Relaxed structures: R-3 MgTiO3(01-12) on P63mc ZnO(11-20)

1 cell of MgTiO3(01-12) on 1 of ZnO(11-20), with [2-1-10] along [0001]; the film is strained by +3.1% and +2.8% in the plane and −2.2% along its normal. The learned potential PET-MAD placed the film on the substrate, for up to three pairs of terminations. DFT then relaxed up to 6 Å on each side of the interface, with the rest of the substrate held and the rest of the film rigid, and the same atoms of each slab alone.

The interface (10 Mg, 58 O, 10 Ti and 28 Zn atoms), relaxed in r2SCAN+rVV10:
106
Lattice="5.2019 0 0 0 5.5981 0 0 0 53.76" pbc="T T F"
O 3.242 0.98 7.315
O 0.642 4.628 7.318
Zn 5.065 0.711 7.561
Zn 2.465 4.895 7.563
O 0.631 1.843 8.937
Zn 2.601 1.911 8.886
Zn 0 3.692 8.884
O 3.232 3.761 8.936
O 3.218 0.95 10.533
O 0.618 4.651 10.534
Zn 5.193 0.916 10.567
Zn 2.592 4.683 10.568
O 0.627 1.866 12.156
Zn 2.603 1.866 12.156
Zn 0.002 3.732 12.156
O 3.228 3.732 12.156
Zn 0.002 0.933 13.772
O 3.228 0.933 13.772
O 0.627 4.665 13.772
Zn 2.603 4.665 13.772
O 0.627 1.866 15.388
Zn 2.603 1.866 15.388
Zn 0.002 3.732 15.388
O 3.228 3.732 15.388
Zn 0.002 0.933 17.004
O 3.228 0.933 17.004
O 0.627 4.665 17.004
Zn 2.603 4.665 17.004
O 0.627 1.866 18.62
Zn 2.603 1.866 18.62
Zn 0.002 3.732 18.62
O 3.228 3.732 18.62
Zn 0.002 0.933 20.236
O 3.228 0.933 20.236
O 0.627 4.665 20.236
Zn 2.603 4.665 20.236
O 0.627 1.866 21.852
Zn 2.603 1.866 21.852
Zn 0.002 3.732 21.852
O 3.228 3.732 21.852
Zn 2.597 4.678 23.447
Zn 0.004 0.932 23.471
O 3.232 0.939 23.466
O 0.625 4.665 23.465
O 3.223 3.74 25.047
O 0.631 1.847 25.103
Zn 2.606 1.883 25.071
Zn 5.191 3.71 25.06
Zn 2.582 4.697 26.646
Zn 0.028 0.894 26.718
O 3.261 0.947 26.679
O 0.608 4.624 26.682
O 3.145 3.79 28.22
Zn 2.699 1.909 28.259
Zn 5.171 3.702 28.283
O 0.732 1.778 28.354
O 5.011 4.888 29.839
O 3.839 1.926 29.916
Ti 0.309 1.103 30.195
Mg 3.087 4.075 30.201
O 2.024 0.057 30.925
O 1.442 2.604 30.863
Ti 2.947 1.495 31.671
Mg 0.442 4.202 31.677
O 4.72 0.776 31.993
O 3.727 3.486 32.087
O 2.292 1.657 33.406
O 1.312 4.404 33.488
Mg 0.421 0.835 33.801
Ti 3.021 3.656 33.801
O 4.034 5.054 34.489
O 4.608 2.476 34.602
Mg 3.003 1.093 35.282
Ti 0.425 3.87 35.288
O 2.139 3.129 35.6
O 1.131 0.269 35.689
O 4.907 4.059 37.008
O 3.901 1.196 37.096
Ti 0.411 0.455 37.407
Mg 3.037 3.229 37.414
O 1.431 1.846 38.101
O 2.009 4.88 38.207
Ti 3.026 0.673 38.899
Mg 0.402 3.495 38.893
O 4.74 5.531 39.211
O 3.732 2.67 39.3
O 2.306 0.863 40.619
O 1.3 3.598 40.707
Mg 0.436 0.033 41.025
Ti 3.012 2.857 41.018
O 4.032 4.247 41.712
O 4.606 1.659 41.799
Mg 3.017 0.308 42.478
Ti 0.413 3.054 42.498
O 2.132 2.322 42.826
O 1.157 5.062 42.942
O 4.895 3.199 44.179
O 3.926 0.302 44.263
Mg 2.97 2.554 44.678
Ti 0.557 5.176 44.695
O 1.411 1.072 45.398
O 1.917 4.075 45.536
Ti 3.249 0.064 45.951
Mg 0.278 2.697 46.056
O 4.654 4.611 46.375
O 3.784 1.713 46.454

The strained slab of R-3 MgTiO3(01-12) alone (10 Mg, 30 O and 10 Ti atoms), relaxed in r2SCAN+rVV10:
50
Lattice="5.2019 0 0 0 5.5981 0 0 0 30.24" pbc="T T F"
O 4.868 4.994 6.823
O 3.976 2.1 6.897
Mg 3.164 4.018 7.212
Ti 0.184 1.055 7.326
O 1.507 2.634 7.729
O 2.027 0.039 7.881
Ti 2.875 1.538 8.568
Mg 0.469 4.152 8.589
O 4.707 0.819 9.016
O 3.751 3.517 9.089
O 2.279 1.655 10.327
O 1.302 4.389 10.44
Mg 0.421 0.819 10.796
Ti 3.022 3.661 10.772
O 4.031 5.055 11.472
O 4.599 2.468 11.576
Mg 3.001 1.082 12.245
Ti 0.423 3.859 12.251
O 2.137 3.118 12.563
O 1.129 0.258 12.652
O 4.905 4.048 13.971
O 3.899 1.185 14.059
Ti 0.41 0.444 14.37
Mg 3.035 3.218 14.377
O 1.429 1.835 15.065
O 2.007 4.87 15.17
Ti 3.024 0.662 15.862
Mg 0.4 3.484 15.856
O 4.738 5.52 16.174
O 3.73 2.659 16.263
O 2.304 0.852 17.582
O 1.298 3.587 17.67
Mg 0.435 0.022 17.988
Ti 3.01 2.846 17.981
O 4.03 4.236 18.675
O 4.604 1.647 18.762
Mg 3.015 0.297 19.441
Ti 0.411 3.043 19.461
O 2.131 2.311 19.789
O 1.155 5.051 19.905
O 4.893 3.188 21.143
O 3.924 0.291 21.226
Mg 2.968 2.543 21.641
Ti 0.555 5.165 21.658
O 1.409 1.061 22.361
O 1.915 4.064 22.499
Ti 3.247 0.053 22.914
Mg 0.276 2.686 23.019
O 4.652 4.6 23.338
O 3.782 1.702 23.417
